Relaxed structures: P-4m2 InGaSb2(100) [zincblende (110)] on P42/mnm CoF2(100)

1 cell of InGaSb2(100) on 2 of CoF2(100), with [010] along [010]; the film is strained by +4.2% and −0.5% in the plane and −0.6% along its normal. The learned potential PET-MAD placed the film on the substrate, for up to three pairs of terminations. DFT then relaxed up to 6 Å on each side of the interface, with the rest of the substrate held and the rest of the film rigid, and the same atoms of each slab alone.

The interface (16 Co, 32 F, 5 Ga, 5 In and 10 Sb atoms), relaxed in r2SCAN+rVV10:
68
Lattice="0 4.6316 0 -6.3578 0 0 0 0 53.76" pbc="T T F"
F -3.182 1.695 6.928
F -0.003 1.695 6.928
Co -4.77 2.273 7.883
Co -1.591 2.273 7.883
F -3.179 3.332 8.759
F 0 3.332 8.759
F -4.769 0.962 9.379
F -1.59 0.962 9.379
Co -3.179 0.003 10.26
Co -0.001 0.003 10.26
F -4.77 3.704 11.159
F -1.591 3.704 11.159
F -3.179 1.393 11.695
F 0 1.393 11.695
Co -4.768 2.316 12.601
Co -1.589 2.316 12.601
F -3.179 3.226 13.511
F 0 3.226 13.511
F -4.768 0.91 14.006
F -1.589 0.91 14.006
Co -3.179 0 14.917
Co 0 0 14.917
F -4.768 3.721 15.827
F -1.589 3.721 15.827
F -3.179 1.405 16.322
F 0 1.405 16.322
Co -4.768 2.316 17.232
Co -1.589 2.316 17.232
F -3.179 3.226 18.143
F 0 3.226 18.143
F -4.768 0.91 18.638
F -1.589 0.91 18.638
Co -3.179 0 19.548
Co 0 0 19.548
F -4.776 3.694 20.447
F -1.581 3.708 20.444
F -6.354 1.371 21.011
F -3.181 1.377 20.989
Co -4.773 2.294 21.896
Co -1.577 2.337 21.881
F -3.195 3.273 22.684
F -6.329 3.256 22.81
F -1.617 0.97 23.314
F -4.728 0.931 23.428
Co -3.105 4.557 24.186
Co -0.019 0.045 24.291
F -1.606 3.684 25.016
F -4.527 3.657 25.228
Sb -0.061 1.249 26.691
Ga -5.149 3.565 27.155
In -1.726 1.134 28.934
Sb -3.325 3.454 29.054
Sb -6.34 1.157 31.166
Ga -4.898 3.474 31.216
In -1.715 1.147 33.401
Sb -3.363 3.465 33.398
Sb -6.327 1.148 35.609
Ga -4.882 3.464 35.607
In -1.715 1.147 37.818
Sb -3.363 3.465 37.816
Sb -6.327 1.148 40.027
Ga -4.882 3.464 40.025
In -1.715 1.147 42.236
Sb -3.363 3.465 42.234
Sb -6.278 1.147 44.445
Ga -4.839 3.463 44.488
In -2.164 1.145 46.111
Sb -3.57 3.459 46.839

The strained slab of P-4m2 InGaSb2(100) [zincblende (110)] alone (5 Ga, 5 In and 10 Sb atoms), relaxed in r2SCAN+rVV10:
20
Lattice="0 4.6316 0 -6.3578 0 0 0 0 33.6" pbc="T T F"
Sb -0.14 1.141 6.616
Ga -5.338 3.459 7.447
In -1.684 1.146 9.008
Sb -3.342 3.462 9.181
Sb 0 1.145 11.307
Ga -4.903 3.46 11.36
In -1.717 1.142 13.546
Sb -3.366 3.46 13.544
Sb -6.33 1.143 15.755
Ga -4.885 3.459 15.753
In -1.717 1.142 17.964
Sb -3.366 3.46 17.962
Sb -6.33 1.143 20.172
Ga -4.885 3.459 20.171
In -1.717 1.142 22.382
Sb -3.366 3.46 22.38
Sb -6.281 1.141 24.59
Ga -4.842 3.458 24.634
In -2.166 1.14 26.257
Sb -3.572 3.454 26.984

The interface (16 Co, 32 F, 5 Ga, 5 In and 10 Sb atoms), relaxed in r2SCAN+rVV10:
68
Lattice="0 4.6316 0 -6.3578 0 0 0 0 53.76" pbc="T T F"
F -3.182 1.695 6.817
F -0.003 1.695 6.817
Co -4.77 2.273 7.772
Co -1.591 2.273 7.772
F -3.179 3.332 8.649
F 0 3.332 8.649
F -4.769 0.962 9.269
F -1.59 0.962 9.269
Co -3.179 0.003 10.149
Co -0.001 0.003 10.149
F -4.77 3.704 11.048
F -1.591 3.704 11.048
F -3.179 1.393 11.584
F 0 1.393 11.584
Co -4.768 2.316 12.49
Co -1.589 2.316 12.49
F -3.179 3.226 13.4
F 0 3.226 13.4
F -4.768 0.91 13.895
F -1.589 0.91 13.895
Co -3.179 0 14.806
Co 0 0 14.806
F -4.768 3.721 15.716
F -1.589 3.721 15.716
F -3.179 1.405 16.211
F 0 1.405 16.211
Co -4.768 2.316 17.122
Co -1.589 2.316 17.122
F -3.179 3.226 18.032
F 0 3.226 18.032
F -4.768 0.91 18.527
F -1.589 0.91 18.527
Co -3.179 0 19.437
Co 0 0 19.437
F -4.762 3.703 20.326
F -1.596 3.692 20.333
F -3.175 1.373 20.903
F -0.002 1.35 20.917
Co -4.751 2.341 21.772
Co -1.606 2.313 21.791
F -0.01 3.274 22.57
F -3.167 3.306 22.682
F -4.754 1.034 23.269
F -1.588 1.005 23.345
Co -6.311 4.631 24.002
Co -3.202 0.014 24.235
F -4.853 3.743 24.92
F -1.429 3.676 24.951
Sb -3.215 1.23 26.732
In -1.732 3.542 27.188
Ga -4.591 1.143 28.974
Sb -5.99 3.464 28.992
Sb -3.078 1.168 31.188
In -1.426 3.486 31.181
Ga -4.599 1.165 33.393
Sb -6.044 3.481 33.394
Sb -3.08 1.166 35.601
In -1.432 3.479 35.604
Ga -4.599 1.165 37.81
Sb -6.044 3.481 37.812
Sb -3.08 1.166 40.019
In -1.432 3.479 40.022
Ga -4.599 1.165 42.228
Sb -6.044 3.481 42.23
Sb -3.028 1.165 44.392
In -1.363 3.481 44.535
Ga -5.029 1.162 46.12
Sb -6.194 3.477 46.939

The strained slab of P-4m2 InGaSb2(100) [zincblende (110)] alone (5 Ga, 5 In and 10 Sb atoms), relaxed in r2SCAN+rVV10:
20
Lattice="0 4.6316 0 -6.3578 0 0 0 0 33.6" pbc="T T F"
Sb -3.309 1.163 6.623
In -1.876 3.479 7.331
Ga -4.554 1.165 8.976
Sb -6.006 3.481 9.002
Sb -3.089 1.165 11.226
In -1.428 3.481 11.219
Ga -4.6 1.163 13.43
Sb -6.045 3.479 13.431
Sb -3.081 1.165 15.639
In -1.432 3.478 15.641
Ga -4.6 1.163 17.848
Sb -6.045 3.479 17.849
Sb -3.081 1.165 20.057
In -1.432 3.478 20.059
Ga -4.6 1.163 22.266
Sb -6.045 3.479 22.267
Sb -3.029 1.164 24.429
In -1.364 3.48 24.572
Ga -5.029 1.161 26.157
Sb -6.194 3.475 26.977
